Relaxed structures: NiAl(110) on Ta-ended Ta2N(10−11) (ε-Fe2N structure)

The metal film is strained to fit the substrate, and the learned potential PET-MAD placed it. DFT then relaxed the substrate's upper half and the film's two nearest planes, with the rest of the film rigid.

The substrate's slab alone (18 N and 36 Ta atoms), relaxed in r2SCAN+rVV10:
54
Lattice="1.9307 -4.9132 0 12.5026 4.9132 0 0 0 28.0238" pbc="T T F"
N 4.612 -3.585 5.5
N 9.898 1.328 5.5
Ta 4.726 1.009 5.64
Ta 11.942 1.009 5.64
Ta 2.559 -3.684 5.957
N 6.355 -0.297 6.042
N 13.572 -0.297 6.042
Ta 7.845 1.229 5.957
Ta 4.801 -1.769 6.505
Ta 10.087 3.144 6.505
N 2.665 -1.759 6.614
N 9.882 -1.759 6.614
Ta 7.747 -1.654 6.89
Ta 13.033 3.26 6.89
Ta 2.764 0.173 7.452
Ta 9.98 0.173 7.452
Ta 5.882 0.456 8.083
Ta 13.099 0.456 8.083
Ta 2.876 -2.638 8.646
Ta 8.162 2.275 8.646
N 7.955 -2.501 8.883
N 13.241 2.412 8.883
Ta 5.829 -2.422 9.107
Ta 11.115 2.491 9.107
N 2.437 0.958 9.438
N 9.654 0.958 9.438
Ta 0.966 -0.565 9.728
Ta 8.183 -0.565 9.728
N 6.045 -0.46 9.996
N 11.331 4.453 9.996
Ta 3.894 -0.36 10.256
Ta 11.11 -0.36 10.256
Ta 6.248 1.519 10.881
Ta 13.461 1.522 10.891
Ta 3.922 -3.171 11.348
Ta 9.204 1.739 11.349
Ta 6.256 -1.317 11.917
Ta 11.535 3.597 11.921
N 4.108 -1.211 12.214
N 11.322 -1.211 12.207
Ta 1.968 -1.093 12.589
Ta 9.181 -1.101 12.572
N 5.799 2.254 12.86
N 13.007 2.265 12.898
Ta 4.305 0.785 13.047
Ta 11.527 0.776 13.067
N 9.423 0.832 13.41
N 2.217 0.854 13.413
Ta 2.085 -3.931 13.539
Ta 7.354 0.941 13.549
Ta 4.406 -2.127 14.049
Ta 9.647 2.767 14.038
Ta 12.239 3.34 14.538
Ta 7.034 -1.665 14.552

The substrate's slab alone (18 N and 36 Ta atoms), relaxed in r2SCAN+rVV10:
54
Lattice="1.9307 -4.9132 0 12.5026 4.9132 0 0 0 28.0238" pbc="T T F"
N 4.612 -3.585 5.5
N 9.898 1.328 5.5
Ta 4.726 1.009 5.64
Ta 11.942 1.009 5.64
Ta 2.559 -3.684 5.957
N 6.355 -0.297 6.042
N 13.572 -0.297 6.042
Ta 7.845 1.229 5.957
Ta 4.801 -1.769 6.505
Ta 10.087 3.144 6.505
N 2.665 -1.759 6.614
N 9.882 -1.759 6.614
Ta 7.747 -1.654 6.89
Ta 13.033 3.26 6.89
Ta 2.764 0.173 7.452
Ta 9.98 0.173 7.452
Ta 5.882 0.456 8.083
Ta 13.099 0.456 8.083
Ta 2.876 -2.638 8.646
Ta 8.162 2.275 8.646
N 7.955 -2.501 8.883
N 13.241 2.412 8.883
Ta 5.829 -2.422 9.107
Ta 11.115 2.491 9.107
N 2.437 0.958 9.438
N 9.654 0.958 9.438
Ta 0.966 -0.565 9.728
Ta 8.183 -0.565 9.728
N 6.045 -0.46 9.996
N 11.331 4.453 9.996
Ta 3.891 -0.363 10.254
Ta 11.107 -0.362 10.254
Ta 6.244 1.519 10.885
Ta 13.461 1.519 10.885
Ta 3.922 -3.175 11.349
Ta 9.208 1.739 11.349
Ta 6.254 -1.323 11.917
Ta 11.54 3.59 11.917
N 4.108 -1.213 12.209
N 11.325 -1.213 12.209
Ta 1.967 -1.099 12.579
Ta 9.183 -1.099 12.579
N 5.798 2.256 12.879
N 13.014 2.256 12.879
Ta 4.307 0.779 13.057
Ta 11.524 0.779 13.057
N 2.212 0.842 13.412
N 9.429 0.842 13.412
Ta 2.079 -3.953 13.543
Ta 7.365 0.961 13.543
Ta 4.386 -2.135 14.043
Ta 9.672 2.778 14.043
Ta 6.996 -1.625 14.544
Ta 12.282 3.289 14.544

The strained film alone (24 Al and 24 Ni atoms), relaxed in r2SCAN+rVV10:
48
Lattice="1.9307 -4.9132 0 12.5026 4.9132 0 0 0 28.0238" pbc="T T F"
Al 1.636 -1.853 16.72
Al 6.447 -1.853 16.72
Al 3.076 0.603 16.72
Al 7.887 0.603 16.72
Al 12.698 0.603 16.72
Al 9.327 3.06 16.72
Ni 2.601 -4.31 16.892
Ni 4.042 -1.854 16.892
Ni 8.853 -1.854 16.892
Ni 5.482 0.603 16.892
Ni 10.293 0.603 16.892
Ni 11.733 3.059 16.892
Al 3.321 -3.082 18.798
Ni 5.726 -3.081 18.817
Ni 2.355 -0.625 18.817
Al 4.761 -0.625 18.798
Ni 7.167 -0.625 18.817
Al 9.572 -0.625 18.798
Ni 11.978 -0.625 18.817
Al 6.201 1.832 18.798
Ni 8.607 1.832 18.817
Al 11.012 1.832 18.798
Ni 13.418 1.832 18.817
Al 12.452 4.288 18.798
Ni 2.6 -4.31 20.806
Al 1.635 -1.853 20.806
Ni 4.041 -1.853 20.806
Al 6.446 -1.853 20.806
Ni 8.852 -1.853 20.806
Al 3.075 0.604 20.806
Ni 5.481 0.604 20.806
Al 7.886 0.604 20.806
Ni 10.292 0.604 20.806
Al 12.697 0.604 20.806
Al 9.326 3.06 20.806
Ni 11.732 3.06 20.806
Al 3.321 -3.081 22.827
Ni 5.726 -3.081 22.827
Ni 2.355 -0.625 22.827
Al 4.761 -0.625 22.827
Ni 7.166 -0.625 22.827
Al 9.572 -0.625 22.827
Ni 11.977 -0.625 22.827
Al 6.201 1.832 22.827
Ni 8.606 1.832 22.827
Al 11.012 1.832 22.827
Ni 13.418 1.832 22.827
Al 12.452 4.288 22.827
